Relaxed structures: Pm-3m CsPbF3(110) on P63mc BeO(11-20)

2 cells of CsPbF3(110) on 3 of BeO(11-20), with [001] along [1-100]; the film is strained by −3.0% and −3.5% in the plane and +3.6% along its normal. The learned potential PET-MAD placed the film on the substrate, for up to three pairs of terminations. DFT then relaxed up to 6 Å on each side of the interface, with the rest of the substrate held and the rest of the film rigid, and the same atoms of each slab alone.

The interface (72 Be, 12 Cs, 36 F, 72 O and 12 Pb atoms), relaxed in r2SCAN+rVV10:
204
Lattice="0 4.657 0 -13.0987 0 0 0 0 50.4" pbc="T T F"
O -10.342 0.756 7.435
O -5.976 0.756 7.435
O -1.61 0.756 7.435
O -12.526 3.904 7.435
O -8.159 3.904 7.435
O -3.793 3.904 7.435
Be -8.84 0.61 7.616
Be -4.474 0.61 7.616
Be -0.107 0.61 7.616
Be -11.024 4.052 7.616
Be -6.658 4.052 7.616
Be -2.291 4.052 7.616
O -12.561 1.551 8.731
Be -10.913 1.57 8.699
O -8.194 1.551 8.731
Be -6.546 1.57 8.699
O -3.828 1.551 8.731
Be -2.18 1.57 8.699
Be -13.096 3.09 8.698
O -10.378 3.108 8.73
Be -8.73 3.09 8.698
O -6.012 3.108 8.73
Be -4.364 3.09 8.698
O -1.646 3.108 8.73
O -10.383 0.781 10.088
Be -8.737 0.772 10.104
O -6.017 0.781 10.088
Be -4.371 0.772 10.104
O -1.651 0.781 10.088
Be -0.004 0.772 10.104
O -12.566 3.877 10.088
Be -10.92 3.886 10.104
O -8.2 3.877 10.088
Be -6.554 3.886 10.104
O -3.833 3.877 10.088
Be -2.188 3.886 10.104
O -12.566 1.552 11.426
Be -10.916 1.552 11.426
O -8.2 1.552 11.426
Be -6.549 1.552 11.426
O -3.833 1.552 11.426
Be -2.183 1.552 11.426
O -10.383 3.105 11.426
Be -8.733 3.105 11.426
O -6.016 3.105 11.426
Be -4.366 3.105 11.426
O -1.65 3.105 11.426
Be 0 3.105 11.426
O -10.383 0.776 12.77
Be -8.733 0.776 12.77
O -6.016 0.776 12.77
Be -4.366 0.776 12.77
O -1.65 0.776 12.77
Be 0 0.776 12.77
O -12.566 3.881 12.77
Be -10.916 3.881 12.77
O -8.2 3.881 12.77
Be -6.549 3.881 12.77
O -3.833 3.881 12.77
Be -2.183 3.881 12.77
O -12.566 1.552 14.114
Be -10.916 1.552 14.114
O -8.2 1.552 14.114
Be -6.549 1.552 14.114
O -3.833 1.552 14.114
Be -2.183 1.552 14.114
O -10.383 3.105 14.114
Be -8.733 3.105 14.114
O -6.016 3.105 14.114
Be -4.366 3.105 14.114
O -1.65 3.105 14.114
Be 0 3.105 14.114
O -10.383 0.776 15.459
Be -8.733 0.776 15.459
O -6.016 0.776 15.459
Be -4.366 0.776 15.459
O -1.65 0.776 15.459
Be 0 0.776 15.459
O -12.566 3.881 15.459
Be -10.916 3.881 15.459
O -8.2 3.881 15.459
Be -6.549 3.881 15.459
O -3.833 3.881 15.459
Be -2.183 3.881 15.459
O -12.566 1.552 16.803
Be -10.916 1.552 16.803
O -8.2 1.552 16.803
Be -6.549 1.552 16.803
O -3.833 1.552 16.803
Be -2.183 1.552 16.803
O -10.383 3.105 16.803
Be -8.733 3.105 16.803
O -6.016 3.105 16.803
Be -4.366 3.105 16.803
O -1.65 3.105 16.803
Be 0 3.105 16.803
Be -13.087 0.779 18.148
Be -4.38 0.778 18.146
O -1.646 0.778 18.139
O -12.562 3.884 18.141
O -3.831 3.885 18.14
Be -2.183 3.887 18.139
O -10.383 0.774 18.154
Be -8.735 0.775 18.157
O -6.02 0.773 18.152
Be -10.905 3.877 18.158
O -8.2 3.877 18.15
Be -6.553 3.876 18.156
Be -2.188 1.566 19.444
Be -4.382 3.102 19.449
Be -10.906 1.542 19.52
O -8.206 1.537 19.506
Be -6.555 1.54 19.517
O -12.567 1.553 19.491
O -3.835 1.552 19.486
Be -13.087 3.106 19.458
O -10.381 3.099 19.497
Be -8.735 3.093 19.478
O -6.017 3.099 19.49
O -1.649 3.119 19.482
O -1.648 0.801 20.822
O -12.568 3.887 20.837
O -3.822 3.884 20.829
Be -2.182 3.929 20.848
Be -8.745 0.746 20.893
Be -13.079 0.777 20.874
O -10.393 0.756 20.874
O -6.01 0.757 20.86
Be -4.388 0.751 20.876
Be -10.903 3.867 20.905
O -8.203 3.863 20.865
Be -6.55 3.87 20.902
Be -2.291 1.771 21.881
Be -8.872 2.904 21.938
Be -4.493 2.926 21.888
Be -0.121 2.939 21.898
O -3.77 1.591 22.145
O -5.966 3.064 22.143
O -1.622 3.13 22.143
O -12.597 1.587 22.167
Be -10.99 1.567 22.227
O -8.172 1.563 22.172
Be -6.562 1.579 22.22
O -10.365 3.05 22.166
F -10.647 0.887 23.609
F -6.133 0.907 23.58
Pb -8.411 0.586 24.553
Pb -1.767 0.691 24.667
Cs -11.552 3.142 25.087
Cs -5.24 3.124 25.121
F -8.399 2.755 25.182
F -1.765 3.054 25.271
F -3.334 0.724 26.21
F -0.329 0.718 26.356
F -9.905 0.595 26.537
F -6.878 0.634 26.598
Cs -8.445 3.015 28.124
Pb -5.182 0.739 28.199
Pb -11.649 0.777 28.211
Cs -1.89 3.064 28.243
F -11.782 3.137 28.593
F -5.362 3.079 28.572
F -6.884 0.735 29.729
F -0.335 0.735 29.729
F -10.168 0.749 30.052
F -3.619 0.749 30.052
Pb -8.445 0.741 31.645
Pb -1.896 0.741 31.645
Cs -11.785 3.065 31.648
F -8.702 3.07 31.631
Cs -5.236 3.065 31.648
F -2.152 3.07 31.631
F -10.159 0.735 33.247
F -3.61 0.735 33.247
F -6.893 0.749 33.571
F -0.344 0.749 33.571
F -11.976 3.07 35.149
F -5.427 3.07 35.149
Pb -11.72 0.741 35.164
Pb -5.17 0.741 35.164
Cs -8.511 3.065 35.167
Cs -1.961 3.065 35.167
F -6.884 0.735 36.766
F -0.335 0.735 36.766
F -10.168 0.749 37.09
F -3.619 0.749 37.09
F -8.476 3.074 38.267
F -1.926 3.074 38.267
Pb -8.39 0.745 38.633
Pb -1.841 0.745 38.633
Cs -11.69 3.078 38.629
Cs -5.14 3.078 38.629
F -10.246 0.745 40.297
F -3.697 0.745 40.297
F -6.582 0.743 40.371
F -0.033 0.743 40.371
F -11.339 3.074 41.693
F -4.79 3.074 41.693
Cs -8.201 3.072 41.795
Cs -1.651 3.072 41.795
Pb -11.457 0.744 42.183
Pb -4.908 0.744 42.183
F -9.35 0.747 42.967
F -2.801 0.747 42.967

The strained slab of Pm-3m CsPbF3(110) alone (12 Cs, 36 F and 12 Pb atoms), relaxed in r2SCAN+rVV10:
60
Lattice="0 4.657 0 -13.0987 0 0 0 0 33.6" pbc="T T F"
F -12.617 0.72 7.284
F -6.068 0.72 7.283
Pb -8.171 0.721 8.052
Pb -1.622 0.721 8.051
Cs -11.475 3.048 8.447
Cs -4.925 3.048 8.447
F -8.038 3.05 8.543
F -1.488 3.05 8.543
F -9.829 0.719 9.865
F -6.98 0.723 9.937
F -3.28 0.719 9.865
F -0.432 0.723 9.937
Pb -11.664 0.719 11.591
Pb -5.115 0.719 11.591
Cs -8.411 3.049 11.586
Cs -1.862 3.049 11.586
F -11.747 3.047 11.964
F -5.198 3.047 11.964
F -6.88 0.713 13.122
F -0.331 0.713 13.122
F -10.164 0.728 13.446
F -3.615 0.728 13.446
Pb -8.441 0.719 15.039
Pb -1.892 0.719 15.039
Cs -11.782 3.043 15.042
F -8.698 3.048 15.024
Cs -5.232 3.043 15.042
F -2.148 3.048 15.024
F -10.155 0.713 16.641
F -3.606 0.713 16.641
F -6.89 0.728 16.965
F -0.34 0.728 16.965
F -11.973 3.048 18.543
F -5.423 3.048 18.543
Pb -11.716 0.719 18.557
Pb -5.167 0.719 18.557
Cs -8.507 3.043 18.561
Cs -1.958 3.043 18.561
F -6.88 0.713 20.16
F -0.331 0.713 20.16
F -10.164 0.728 20.483
F -3.615 0.728 20.483
F -8.472 3.052 21.66
F -1.923 3.052 21.66
Pb -8.386 0.723 22.027
Pb -1.837 0.723 22.027
Cs -11.686 3.056 22.023
Cs -5.136 3.056 22.023
F -10.243 0.723 23.691
F -3.693 0.723 23.691
F -6.578 0.721 23.765
F -0.029 0.721 23.765
F -11.335 3.052 25.086
F -4.786 3.052 25.086
Cs -8.197 3.05 25.189
Cs -1.648 3.05 25.189
Pb -11.453 0.722 25.577
Pb -4.904 0.722 25.577
F -9.347 0.725 26.36
F -2.797 0.725 26.36
